Relaxed structures: Im-3m Cr(100) on Cmcm TaB(010)

5 cells of Cr(100) on 4 of TaB(010), with [02-1] along [001]; the film is strained by −0.8% and −4.5% in the plane and +2.9% along its normal. The learned potential PET-MAD placed the film on the substrate, for up to three pairs of terminations. DFT then relaxed up to 6 Å on each side of the interface, with the rest of the substrate held and the rest of the film rigid, and the same atoms of each slab alone.

The interface (B24Cr40Ta24), relaxed in r2SCAN+rVV10:
88
Lattice="6.3006 0 0 0 6.5457 0 0 0 38.4" pbc="T T F"
B 0.791 3.272 7.259
B 3.941 3.272 7.259
B 0.791 6.545 7.259
B 3.941 6.545 7.259
Ta 2.366 1.635 7.634
Ta 5.516 1.635 7.634
Ta 2.366 4.908 7.634
Ta 5.516 4.908 7.634
Ta 0.788 3.272 9.538
Ta 3.939 3.272 9.538
Ta 0.788 6.545 9.538
Ta 3.939 6.545 9.538
B 2.363 1.635 10.216
B 5.513 1.635 10.216
B 2.363 4.908 10.216
B 5.513 4.908 10.216
B 0.787 1.636 11.299
B 3.938 1.636 11.299
B 0.787 4.909 11.299
B 3.938 4.909 11.299
Ta 2.363 0 12.018
Ta 5.513 0 12.018
Ta 2.363 3.273 12.018
Ta 5.513 3.273 12.018
Ta 0.784 1.638 13.833
Ta 3.942 1.636 13.833
Ta 0.785 4.91 13.819
Ta 3.941 4.909 13.819
B 2.365 0.012 14.545
B 2.361 3.262 14.545
B 5.515 0.002 14.576
B 5.512 3.272 14.576
B 0.79 0.006 15.639
B 3.942 -0.001 15.64
B 0.785 3.275 15.64
B 3.937 3.268 15.639
Ta 2.363 4.91 16.286
Ta 2.363 1.637 16.362
Ta 5.513 1.637 16.377
Ta 5.513 4.91 16.366
Ta 3.885 0.034 18.249
Ta 0.842 3.241 18.248
Ta 3.975 3.321 18.245
Ta 0.752 6.502 18.244
B 2.363 4.911 18.477
B 2.364 1.638 18.741
B 5.514 4.911 18.765
B 5.514 1.638 19.371
Cr 1.129 1.171 20.484
Cr 3.599 2.105 20.484
Cr 5.956 3.628 20.488
Cr 2.362 4.913 20.52
Cr 5.073 6.195 20.488
Cr 3.022 0.303 21.932
Cr 5.514 1.639 21.904
Cr 1.707 2.974 21.932
Cr 4.23 4.233 21.939
Cr 0.498 5.591 21.941
Cr 1.108 0.993 23.416
Cr 3.621 2.286 23.416
Cr 6.136 3.605 23.417
Cr 2.365 4.912 23.434
Cr 4.894 6.22 23.416
Cr 2.996 0.33 24.903
Cr 5.515 1.64 24.895
Cr 1.733 2.95 24.903
Cr 4.254 4.257 24.905
Cr 0.475 5.569 24.905
Cr 1.105 0.985 26.378
Cr 3.625 2.295 26.378
Cr 6.145 3.604 26.378
Cr 2.365 4.913 26.378
Cr 4.885 6.222 26.378
Cr 2.995 0.331 27.897
Cr 5.515 1.64 27.897
Cr 1.735 2.949 27.897
Cr 4.255 4.258 27.897
Cr 0.475 5.567 27.897
Cr 1.105 0.985 29.415
Cr 3.625 2.295 29.415
Cr 6.145 3.604 29.415
Cr 2.365 4.913 29.415
Cr 4.885 6.222 29.415
Cr 2.995 0.331 30.934
Cr 5.515 1.64 30.934
Cr 1.735 2.949 30.934
Cr 4.255 4.258 30.934
Cr 0.475 5.567 30.934

The strained slab of Im-3m Cr(100) alone (Cr40), relaxed in r2SCAN+rVV10:
40
Lattice="6.3006 0 0 0 6.5457 0 0 0 24" pbc="T T F"
Cr 1.102 0.991 6.751
Cr 3.622 2.3 6.751
Cr 6.142 3.609 6.751
Cr 2.362 4.918 6.751
Cr 4.882 6.227 6.751
Cr 2.992 0.336 8.252
Cr 5.512 1.645 8.252
Cr 1.732 2.955 8.252
Cr 4.252 4.264 8.252
Cr 0.472 5.573 8.252
Cr 1.102 0.991 9.765
Cr 3.622 2.3 9.765
Cr 6.142 3.609 9.765
Cr 2.362 4.918 9.765
Cr 4.882 6.227 9.765
Cr 2.992 0.336 11.262
Cr 5.512 1.645 11.262
Cr 1.732 2.955 11.262
Cr 4.252 4.264 11.262
Cr 0.472 5.573 11.262
Cr 1.102 0.991 12.759
Cr 3.622 2.3 12.759
Cr 6.142 3.609 12.759
Cr 2.362 4.918 12.759
Cr 4.882 6.227 12.759
Cr 2.992 0.336 14.278
Cr 5.512 1.645 14.278
Cr 1.732 2.955 14.278
Cr 4.252 4.264 14.278
Cr 0.472 5.573 14.278
Cr 1.102 0.991 15.796
Cr 3.622 2.3 15.796
Cr 6.142 3.609 15.796
Cr 2.362 4.918 15.796
Cr 4.882 6.227 15.796
Cr 2.992 0.336 17.314
Cr 5.512 1.645 17.314
Cr 1.732 2.955 17.314
Cr 4.252 4.264 17.314
Cr 0.472 5.573 17.314

The interface (B24Cr40Ta24), relaxed in r2SCAN+rVV10:
88
Lattice="6.3006 0 0 0 6.5457 0 0 0 38.4" pbc="T T F"
Ta 0.785 -0.001 7.21
Ta 3.935 -0.001 7.21
Ta 0.785 3.272 7.21
Ta 3.935 3.272 7.21
B 2.361 1.633 7.967
B 5.511 1.633 7.967
B 2.361 4.906 7.967
B 5.511 4.906 7.967
B 0.786 1.635 8.944
B 3.937 1.635 8.944
B 0.786 4.908 8.944
B 3.937 4.908 8.944
Ta 2.364 3.271 9.704
Ta 5.514 3.271 9.704
Ta 2.364 6.544 9.704
Ta 5.514 6.544 9.704
Ta 0.788 1.637 11.51
Ta 3.938 1.637 11.51
Ta 0.788 4.91 11.51
Ta 3.938 4.91 11.51
B 2.363 0 12.238
B 5.513 0 12.238
B 2.363 3.273 12.238
B 5.513 3.273 12.238
B 0.788 0 13.283
B 3.938 0 13.283
B 0.788 3.273 13.283
B 3.938 3.273 13.283
Ta 2.362 1.637 14.015
Ta 5.513 1.637 14.013
Ta 2.363 4.91 14.021
Ta 5.514 4.91 14.02
Ta 3.946 3.273 15.849
Ta 0.789 3.276 15.851
Ta 0.78 6.543 15.855
Ta 3.937 6.539 15.851
B 2.364 1.636 16.55
B 5.512 1.633 16.581
B 2.363 4.91 16.632
B 5.513 4.906 16.665
B 0.781 1.628 17.532
B 3.945 1.643 17.529
B 0.79 4.913 17.666
B 3.933 4.902 17.655
Ta 2.307 0.041 18.348
Ta 2.415 3.24 18.337
Ta 5.433 0.012 18.423
Ta 5.588 3.246 18.416
Cr 4.18 4.417 20.275
Cr 0.65 5.38 20.25
Cr 5.622 1.618 20.573
Cr 3.164 0.407 20.652
Cr 1.737 2.859 20.678
Cr 6.173 3.601 21.921
Cr 5.007 6.201 21.912
Cr 1.192 0.933 21.991
Cr 3.706 2.316 21.993
Cr 2.437 4.903 21.964
Cr 4.325 4.26 23.439
Cr 0.556 5.541 23.439
Cr 3.083 0.322 23.489
Cr 5.596 1.626 23.477
Cr 1.805 2.935 23.495
Cr 6.219 3.594 24.942
Cr 2.443 4.902 24.948
Cr 4.967 6.208 24.94
Cr 1.184 0.969 24.955
Cr 3.704 2.287 24.956
Cr 3.073 0.319 26.431
Cr 5.593 1.628 26.431
Cr 1.813 2.937 26.431
Cr 4.333 4.246 26.431
Cr 0.553 5.555 26.431
Cr 1.183 0.973 27.949
Cr 3.703 2.283 27.949
Cr 6.224 3.592 27.949
Cr 2.443 4.901 27.949
Cr 4.963 6.21 27.949
Cr 3.073 0.319 29.468
Cr 5.593 1.628 29.468
Cr 1.813 2.937 29.468
Cr 4.333 4.246 29.468
Cr 0.553 5.555 29.468
Cr 1.183 0.973 30.986
Cr 3.703 2.283 30.986
Cr 6.224 3.592 30.986
Cr 2.443 4.901 30.986
Cr 4.963 6.21 30.986
